Relaxed structures: amorphous Ge32As16Te40Se12

A learned potential made each cell by melting and quenching, and DFT then relaxed it at 0 K.

A cell of the glass, with its volume free (16 As, 32 Ge, 12 Se and 40 Te atoms), relaxed in r2SCAN+rVV10:
100
Lattice="14.5228 0 0 0 14.5228 0 0 0 14.5228" pbc="T T T"
Se 13.316 1.381 0.21
Ge 0.979 2.348 0.227
Te 10.335 9.506 0.243
Se 13.59 12.232 0.302
Se 7.307 2.417 0.385
As 14.427 10.008 0.591
Ge 6.44 14.39 0.55
Se 0.979 4.629 0.793
Te 7.151 7.368 1.145
Te 3.214 7.702 1.326
As 12.41 3.197 1.595
Ge 10.431 12.151 1.69
Te 2.609 1.144 1.846
Ge 12.396 9.125 1.804
Ge 10.45 1.76 2
As 12.737 6.695 2.051
Te 3.778 11.22 2.494
Te 7.853 11.638 2.53
Te 10.388 5.696 2.708
Ge 1.164 10.65 2.653
Ge 5.239 7.052 2.865
Te 5.651 0.603 3.225
Se 11.151 14.312 3.246
Te 5.279 4.421 3.331
Ge 0.784 4.932 3.251
Ge 2.703 3.264 3.405
Te 14.232 12.506 3.731
Te 8.835 2.713 3.859
Te 13.636 2.883 3.905
Te 1.066 8.44 3.99
Te 11.717 10.475 4.037
Ge 4.162 13.115 4.243
Ge 7.572 13.534 4.251
Te 9.289 9.076 4.706
Ge 9.532 0.424 4.948
Ge 11.051 4.504 5.1
Te 5.697 8.074 5.205
Te 12.821 6.746 5.593
Te 3.227 2.461 5.886
Ge 4.715 4.604 5.943
Se 6.003 12.616 5.86
Ge 0.813 11.721 5.995
Te 2.388 13.835 5.995
As 3.566 6.842 6.153
Ge 2.128 9.556 6.205
Ge 10.411 7.526 6.486
Te 9.688 12.096 6.641
Se 9.202 5.547 6.765
Te 13.019 0.012 6.914
Te 7.365 2.027 7.001
As 10.374 0.058 7.31
Ge 5.282 0.268 7.381
As 0.872 4.326 7.56
As 13.635 12.143 7.762
As 6.278 4.268 7.888
As 13.555 5.982 8.065
Se 0.665 8.837 8.09
Te 4.096 10.737 8.189
As 12.117 3.962 8.357
Te 11.372 8.638 8.638
Te 4.289 6.975 8.672
Te 7.394 9.261 8.705
Ge 8.432 11.659 8.922
As 14.218 2.836 9.229
Ge 2.628 5.015 9.195
Te 4.458 3.092 9.452
Ge 1.952 10.145 9.614
Ge 0.824 12.415 9.605
Te 6.823 13.668 9.622
Te 2.707 14.308 9.561
Ge 4.518 12.491 10.115
As 8.825 5.922 10.185
As 9.368 8.408 10.308
Se 10.353 11.565 10.358
Te 11.314 5.163 10.562
As 0.907 5.918 10.702
Te 11.517 1.014 10.914
Te 7.973 2.525 11.035
Se 0.024 13.508 11.524
As 14.428 3.834 11.554
Te 13.406 9.689 11.615
Ge 2.972 9.191 11.733
As 5.399 8.487 11.905
Ge 10.811 13.274 11.96
Te 1.828 2.214 12.297
Ge 10.319 2.942 12.359
Ge 12.944 12.046 12.504
Ge 11.298 8.198 12.643
Ge 4.589 12.129 12.577
Te 8.501 6.067 12.847
Te 1.716 7.161 12.841
Ge 6.934 3.914 12.916
Te 6.634 10.539 12.944
Se 2.579 11.027 13.221
Te 4.491 4.714 13.257
Se 4.521 14.312 13.502
Te 8.974 13.298 13.838
Te 12.633 6.298 14.008
Ge 5.083 7.176 14.032
Ge 9.465 1.408 14.246

A cell of the glass, with its volume free (16 As, 32 Ge, 12 Se and 40 Te atoms), relaxed in r2SCAN+rVV10:
100
Lattice="14.562 0 0 0 14.562 0 0 0 14.562" pbc="T T T"
Te 6.11 13.081 0.077
Te 9.784 9.397 0.193
Ge 13.971 7.773 0.267
Te 0.453 10.35 0.282
As 9.63 13.307 0.404
As 11.286 0.5 0.913
Te 6.88 6.297 1.026
Te 3.919 2.748 1.313
As 11.069 11.477 1.356
Te 10.888 5.659 1.661
Te 3.993 10.527 1.787
As 7.987 2.304 1.956
Te 13.932 2.538 2.2
Ge 8.405 4.714 2.423
Ge 5.882 14.488 2.646
As 10.243 1.738 2.75
Ge 3.595 7.642 2.77
Te 8.752 9.048 2.8
As 14.534 6.224 2.986
Te 12.765 9.44 3.05
Ge 4.064 12.745 3.213
Te 1.654 13.81 3.167
Ge 12.722 4.573 3.259
Te 12.339 13.492 3.305
Ge 2.81 1.515 3.463
As 10.396 7.322 3.821
Te 7.731 12.704 3.805
Se 3.449 5.223 3.954
Se 5.536 8.022 4.327
Ge 0.785 2.58 4.411
Ge 9.978 14.444 4.523
Te 1.809 8.919 4.648
Ge 1.166 4.986 4.727
As 13.93 7.818 4.731
Ge 6.04 3.345 4.797
Te 8.51 5.645 4.84
Ge 12.522 11.376 4.79
Se 4.564 1.294 5.09
Te 4.043 11.92 5.674
Te 11.963 4.176 5.76
Ge 4.53 6.457 5.772
Se 0.002 11.641 5.978
Ge 6.436 12.676 6.173
Te 8.13 2.245 6.292
Te 10.513 10.909 6.342
Ge 13.776 2.308 6.354
Se 12.294 0.449 6.667
Ge 2.538 7.517 6.775
Se 5.626 4.696 6.888
As 0.835 5.738 7.069
Ge 7.008 0.185 7.463
Ge 13.865 13.386 7.467
Te 2.402 3.777 7.867
Te 9.517 7.142 7.94
Te 1.625 14.525 7.853
Te 6.574 10.848 8.051
Se 13.564 8.519 8.199
Se 2.954 9.152 8.446
Ge 11.913 10.273 8.448
As 0.279 2.34 8.613
Te 5.035 1.14 8.932
Te 10.689 3.218 9.138
Ge 8.026 3.063 9.167
Te 8.879 14.065 9.159
As 12.68 12.431 9.419
Ge 7.915 5.683 9.508
Te 5.602 7.018 9.451
Ge 0.821 9.265 9.549
Te 9.837 9.298 9.727
Ge 7.046 12.457 10.052
Te 13.876 4.505 10.507
Te 0.269 11.649 10.635
As 4.883 13.686 10.627
Ge 1.691 14.203 10.845
Ge 5.418 9.62 11.321
Te 13.693 0.538 11.356
Ge 11.23 4.37 11.414
Te 2.569 2.582 11.601
As 2.013 6.104 11.782
Ge 4.521 6.48 11.81
Te 8.956 6.448 11.881
As 1.197 8.44 11.871
Te 7.641 10.956 12.061
Se 3.567 11.135 12.069
Te 13.225 7.87 12.221
Se 7.75 1.34 12.344
Se 5.428 4.298 12.35
As 0.034 2.788 12.378
Te 11.625 10.651 12.39
Te 10.384 13.22 12.447
Ge 5.637 0.281 12.744
Se 5.315 8.141 13.299
Ge 7.437 4.975 13.432
Ge 3.549 1.324 13.714
Te 11.045 2.618 13.732
Te 1.814 13.961 13.985
Ge 8.457 2.815 14.117
Ge 3.709 12.053 14.22
As 13.006 11.892 14.304
Te 1.577 6.104 14.382

A cell of the glass, with its volume free (16 As, 32 Ge, 12 Se and 40 Te atoms), relaxed in r2SCAN+rVV10:
100
Lattice="14.6281 0 0 0 14.6281 0 0 0 14.6281" pbc="T T T"
As 2.403 12.378 0.056
Se 14.609 6.087 0.177
Se 8.45 6.738 0.173
Ge 6.061 6.333 0.261
Se 10.892 12.726 0.566
Te 10.791 1.98 0.804
Ge 8.519 12.618 0.752
Te 14.204 13.687 1.156
Ge 8.5 8.855 1.271
Ge 13.602 7.909 1.352
Ge 8.368 1.343 1.556
Ge 1.302 1.107 1.662
Se 14.122 2.692 1.655
Se 5.27 12.083 1.817
Te 3.245 4.002 2.042
Ge 0.731 4.682 1.994
Te 11.28 4.719 2.052
Te 0.606 9.725 2.139
Se 3.07 7.69 2.178
Ge 10.768 9.458 2.177
Te 7.192 3.51 2.382
Ge 11.439 14.329 2.394
Ge 5.275 6.818 2.648
Ge 7.497 11.916 2.942
Te 6.803 8.884 3.224
Te 11.915 7.364 3.42
Ge 2.661 1.948 3.592
Te 8.538 14.349 3.641
Te 4.982 0.818 3.718
Ge 9.342 4.225 3.722
Ge 3.49 10.684 3.908
As 10.803 11.288 4.008
Se 1.951 12.699 4.197
Te 0.312 5.578 4.433
Ge 2.492 7.102 4.432
Ge 14.222 9.244 4.626
Te 13.242 11.841 4.646
Te 4.73 5.922 5.136
Te 8.582 6.251 5.163
Ge 3.781 13.732 5.266
Te 13.998 1.689 5.465
Te 10.108 2.439 5.469
Se 10.044 9.66 5.628
Se 1.98 9.091 5.696
Ge 1.823 2.832 5.808
Te 5.251 11.704 5.798
As 7.669 2.655 6.438
Ge 0.379 14.188 6.993
Te 2.943 0.681 7.248
Te 6.313 8.534 7.226
Ge 8.259 4.865 7.378
Te 13.194 8.125 7.417
As 8.554 12.47 7.495
Ge 11.309 9.954 7.672
Ge 12.988 2.64 7.899
As 6.618 13.893 8.159
Te 0.469 4.451 8.27
Te 12.176 12.275 8.395
Ge 8.003 1.298 8.493
Ge 7.798 10.304 8.531
Se 1.004 11.255 8.463
Te 4.444 4.985 8.601
Ge 6.686 6.345 8.644
Te 10.466 4.764 8.733
As 10.346 0.693 8.967
Se 2.262 7.68 9.087
Ge 0.3 9.063 9.146
Se 9.774 9.141 9.309
Te 14.072 0.579 9.409
As 9.871 12.93 9.566
Ge 1.529 2.25 10.02
Te 6.064 10.885 10.394
Te 6.777 2.475 10.484
As 12.595 6.646 10.531
Ge 0.044 5.305 10.725
Ge 1.349 11.996 10.727
Te 6.725 13.552 10.752
Te 2.771 14.193 10.831
Te 7.483 6.875 11.029
As 3.434 4.691 11.068
Ge 9.41 5.05 11.093
As 2.002 6.75 11.307
Te 10.716 1.482 11.438
Te 13.555 8.969 11.377
As 2.637 10.263 11.931
As 8.685 2.939 12.187
As 13.941 12.089 12.18
Te 0.337 3.292 12.299
Te 11.391 5.739 12.647
As 4.145 11.977 12.936
Te 5.015 4.454 13.225
Ge 1.795 14.248 13.237
As 13.977 14.358 13.183
As 0.85 10.713 13.674
Te 8.006 10.51 13.768
Te 4.628 8.261 13.859
Te 7.31 0.065 14.21
Te 2.984 1.602 14.312
Te 11.928 9.204 14.465
Ge 5.446 10.646 14.508

A cell of the glass, with its volume free (16 As, 32 Ge, 12 Se and 40 Te atoms), relaxed in r2SCAN+rVV10:
100
Lattice="14.5653 0 0 0 14.5653 0 0 0 14.5653" pbc="T T T"
Se 0.994 1.531 0.02
Te 8.846 10.191 0.285
Te 5.009 9.035 0.416
Ge 9.032 7.626 0.748
As 11.33 10.777 0.949
Te 6.867 6.165 1.029
Ge 4.09 13.797 1.076
Te 3.759 4.313 1.177
As 13.532 7.31 1.673
Te 10.199 3.354 1.803
Ge 7.538 3.707 1.834
Ge 1.779 2.73 1.95
Te 1.082 8.837 1.92
As 8.902 13.57 1.905
Se 14.358 4.032 2.315
Te 5.636 0.773 2.439
Ge 11.884 8.899 2.499
Te 13.125 13.74 2.602
Se 10.17 7.229 2.762
Te 2.734 12.419 2.771
As 10.884 12.328 2.862
As 7.141 12.437 3.361
Te 9.415 0.821 3.708
As 7.342 8.452 3.972
Te 4.779 9.112 3.968
Te 1.993 1.636 4.247
Ge 7.026 3.488 4.365
Ge 10.837 3.914 4.538
Te 8.728 10.648 4.466
Ge 3.952 14.421 4.49
Ge 0.531 8.643 4.579
Ge 14.382 4.556 4.652
Te 4.959 5.083 4.656
Se 12.295 5.724 4.883
Te 12.6 9.505 4.924
Ge 7.701 14.051 5.2
Te 13.476 13.18 5.323
Se 11.876 1.965 5.442
Se 8.797 4.648 5.509
Te 1.44 6.371 5.6
Te 6.166 1.518 5.977
Te 1.63 10.538 6.029
Ge 13.985 2.738 6.332
Ge 7.387 8.085 6.403
Ge 4.027 9.566 6.389
Ge 5.718 6.353 6.813
As 14.368 0.376 7.085
Te 2.377 14.306 7.086
Te 5.424 11.626 7.203
Te 9.037 13.121 7.177
Se 9.432 7.343 7.412
Se 2.716 3.997 7.524
As 7.571 10.182 7.683
Ge 9.384 1.148 7.751
Se 4.031 7.676 7.893
Se 6.525 4.796 8.393
Te 13.436 3.998 8.567
Ge 3.372 1.81 8.702
Te 12.935 7.751 8.836
As 0.934 7.443 9.104
Ge 1.256 4.905 9.179
Ge 8.336 6.134 9.195
Te 11.507 0.542 9.384
Te 7.355 1.489 9.538
As 6.298 9.673 9.752
Te 14.415 11.945 9.83
Te 10.269 4.601 9.924
Se 4.389 13.683 10.136
Te 1.105 1.465 10.321
Ge 12.953 9.809 10.466
Te 10.502 10.728 10.544
Ge 9.499 2.178 11.057
Te 7.568 7.753 11.092
Te 7.472 11.674 11.135
As 3.599 10.355 11.247
Ge 11.115 13.217 11.176
Ge 1.85 3.845 11.407
Ge 6.444 14.209 11.403
Te 4.513 3.777 11.518
Ge 0.905 7.576 11.555
Ge 2.631 14.247 11.637
Ge 1.665 11.924 11.712
As 3.261 7.987 11.994
As 14.108 9.36 12.596
Te 8.004 3.911 12.709
Te 12.22 2.608 12.774
Te 13.135 13.523 12.832
Se 9.491 14.054 12.779
Te 0.069 5.429 12.926
Te 10.555 6.902 13.196
Ge 4.034 10.974 13.595
Ge 10.437 4.29 13.84
Ge 13.113 7.46 13.816
Ge 3.102 0.661 13.911
Ge 4.624 2.66 13.894
As 11.326 0.479 14.089
Te 5.9 12.689 14.154
As 3.03 7.509 14.371
Te 1.546 11.683 14.359
As 7.011 2.108 14.484

A cell of the glass, with its volume free (16 As, 32 Ge, 12 Se and 40 Te atoms), relaxed in r2SCAN+rVV10:
100
Lattice="14.6249 0 0 0 14.6249 0 0 0 14.6249" pbc="T T T"
Ge 0.035 13.01 0.091
Ge 6.419 1.527 0.239
Ge 7.822 3.646 0.419
Se 13.079 8.241 0.632
Ge 1.919 9.794 0.909
Te 1.701 0.077 1.153
Te 12.97 1.812 1.219
Ge 10.407 1.545 1.257
Ge 11.084 12.411 1.369
Se 5.36 4.707 1.478
Te 9.699 10.331 2.11
Se 5.223 12.138 2.149
Te 9.211 6.916 2.159
Se 5.305 0.86 2.305
Te 13.503 12.298 2.308
Se 9.758 14.14 2.295
Ge 11.796 7.156 2.428
Ge 0.124 8.789 2.355
Ge 3.601 10.464 2.623
Te 8.831 2.917 2.788
Se 12.776 5.069 2.846
Ge 4.724 3.017 3.04
Te 1.347 6.415 2.998
As 5.104 8.562 3.035
Se 2.344 3.078 3.354
Te 12.864 8.878 4.236
As 3.614 7.057 4.286
Se 2.073 10.808 4.475
Ge 9.484 10.951 4.66
Ge 13.906 6.17 4.927
Te 0.571 14.424 5.015
Te 5.498 4.22 5.226
Ge 6.231 9.338 5.186
Se 7.21 11.507 5.179
Te 10.912 13.049 5.264
Ge 1.823 2.042 5.481
Ge 2.658 8.819 5.693
Te 8.085 7.588 5.829
Te 9.781 3.967 6.009
As 10.222 9.033 6.094
As 4.071 13.939 6.321
Te 0.075 3.723 6.47
Ge 7.376 3.107 6.652
Te 8.097 0.558 6.8
Ge 2.253 5.391 6.799
As 3.741 1.717 7.067
Te 0.824 7.713 7.162
Te 14.179 11.182 7.224
Te 4.643 9.419 7.257
Ge 11.71 11.953 7.478
As 0.531 13.642 7.567
Te 12.069 1.152 7.76
Ge 6.003 13.957 7.84
Te 12.164 6.013 7.946
As 2.783 12.545 7.878
As 9.956 10.377 8.233
Te 5.279 6.071 8.422
As 9.987 4.539 8.567
Se 2.309 1.48 8.989
Te 6.676 3.704 9.103
As 11.819 13.683 9.269
Te 2.811 5.084 9.422
Te 6.417 12.009 9.485
Ge 8.636 1.156 9.589
As 10.835 2.446 9.651
Ge 3.317 14.07 9.758
Te 7.814 7.713 9.923
Te 11.709 9.492 9.98
Se 9.561 13.582 10.05
Te 14.465 3.583 10.184
Te 2.368 9.796 10.153
As 5.691 14.458 10.228
Ge 12.939 5.698 10.43
Te 14.093 13.447 10.86
Ge 9.98 7.977 11.327
Ge 2.593 7.393 11.446
As 10.725 5.561 11.577
Ge 5.722 7.523 11.649
Te 14.325 7.497 11.75
As 2.103 13.604 11.83
Ge 2.6 11.248 12.247
Te 6.009 4.932 12.36
Te 0.66 3.393 12.803
Te 4.513 1.976 12.992
Se 4.822 10.889 13.05
As 13.074 14.267 13.232
Ge 12.611 2.567 13.257
Te 9.273 9.535 13.334
Te 9.556 1.931 13.439
Te 11.16 12.479 13.397
As 0.678 10.834 13.736
Ge 3.336 14.42 13.831
Te 11.745 5.175 13.939
Te 7.373 13.891 13.918
Ge 3.875 4.553 14.028
Ge 14.384 6.117 14.115
Te 6.947 8.221 14.073
Ge 8.733 6.06 14.263
Te 2.757 7.68 14.308
Ge 5.09 12.767 14.462

A cell of the glass, with its volume free (16 As, 32 Ge, 12 Se and 40 Te atoms), relaxed in r2SCAN+rVV10:
100
Lattice="14.5445 0 0 0 14.5445 0 0 0 14.5445" pbc="T T T"
Ge 9.375 6.524 0.04
Se 7.257 5.459 0.122
Ge 5.969 10.618 0.201
Te 14.097 2.788 0.29
Ge 0.401 9.538 0.278
Ge 12.869 6.937 0.387
Te 4.415 8.568 0.451
As 9.074 8.86 0.723
As 0.772 7.051 0.761
Te 3.41 4.986 0.965
Ge 11.039 0.971 1.253
Ge 4.925 2.866 1.339
Te 3.131 0.937 1.549
Te 8.711 14.066 1.6
Se 1.316 11.259 1.717
Te 11.144 5.586 1.781
Te 12.57 13.349 1.916
Ge 7.605 8.767 2.717
Te 6.539 11.142 2.709
Ge 10.227 11.958 2.676
As 0.525 6.797 3.215
Te 1.872 4.46 3.301
Te 6.423 3.039 3.415
Te 13.188 9.419 3.406
As 12.956 3.103 3.544
Se 6.252 6.934 3.522
Te 10.647 1.918 3.75
Te 2.592 8.386 3.902
Te 0.102 1.193 4.161
Te 9.518 8.66 4.46
Te 4.865 14.359 4.566
Ge 4.265 2.57 5.077
Ge 0.443 9.365 5.177
Ge 7.837 6.858 5.34
Te 10.39 12.262 5.4
Te 9.161 4.611 5.533
As 13.351 4.435 5.588
As 11.393 5.999 5.619
Ge 2.924 6.38 5.788
Ge 7.792 11.463 5.923
Se 0.455 11.53 6.127
Ge 10.683 0.285 6.299
Se 8.349 1.091 6.333
Te 4.602 10.432 6.274
Ge 6.861 13.796 6.389
As 14.202 0.651 6.69
Ge 3.457 13.857 6.697
Te 0.64 7.378 7.012
Se 5.672 3.182 7.076
As 2.033 1.244 7.193
Ge 4.485 7.949 7.151
Ge 2.531 11.68 7.302
Te 11.594 9.307 7.365
Te 12.979 2.838 7.612
Te 6.93 7.255 7.73
Te 11.483 6.634 8.209
Se 5.282 13.958 8.273
Te 7.674 10.857 8.56
Te 2.085 4.433 8.71
Ge 1.475 9.277 8.783
As 10.781 13.746 8.868
Ge 4.409 3.202 9.07
Te 9.347 4.06 9.218
Te 13.182 12.76 9.269
Ge 2.032 0.4 9.511
Se 3.58 7.905 9.474
Ge 12.465 10.264 9.637
Te 2.215 12.322 9.853
Ge 9.442 12.031 9.959
Te 8.103 1.705 10.073
Te 5.714 5.04 10.515
Te 14.31 1.219 10.566
As 4.036 1.3 10.643
Te 14.14 8.511 10.59
As 0.788 3.648 10.846
As 4.803 9.569 10.89
Ge 10.376 0.649 11.059
Se 10.675 10.406 11.218
Ge 9.525 4.373 11.789
Te 6.705 8 11.792
Te 8.336 13.488 11.969
As 2.761 2.852 12.103
Te 1.982 6.63 12.2
As 10.383 6.646 12.282
Ge 12.661 3.18 12.591
Ge 7.24 4.117 12.647
Se 12.632 5.869 12.698
Ge 3.223 8.883 12.707
As 1.341 10.437 12.694
Ge 4.022 4.997 12.756
Se 1.128 13.897 13.137
Se 10.375 2.837 13.422
As 7.948 9.97 13.371
Te 4.846 12.597 13.534
Te 6.156 1.997 13.706
Te 12.015 12.768 13.788
Ge 1.678 1.515 14
Ge 2.341 12.083 14.209
Ge 9.354 12.271 14.167
Te 12.296 9.461 14.482
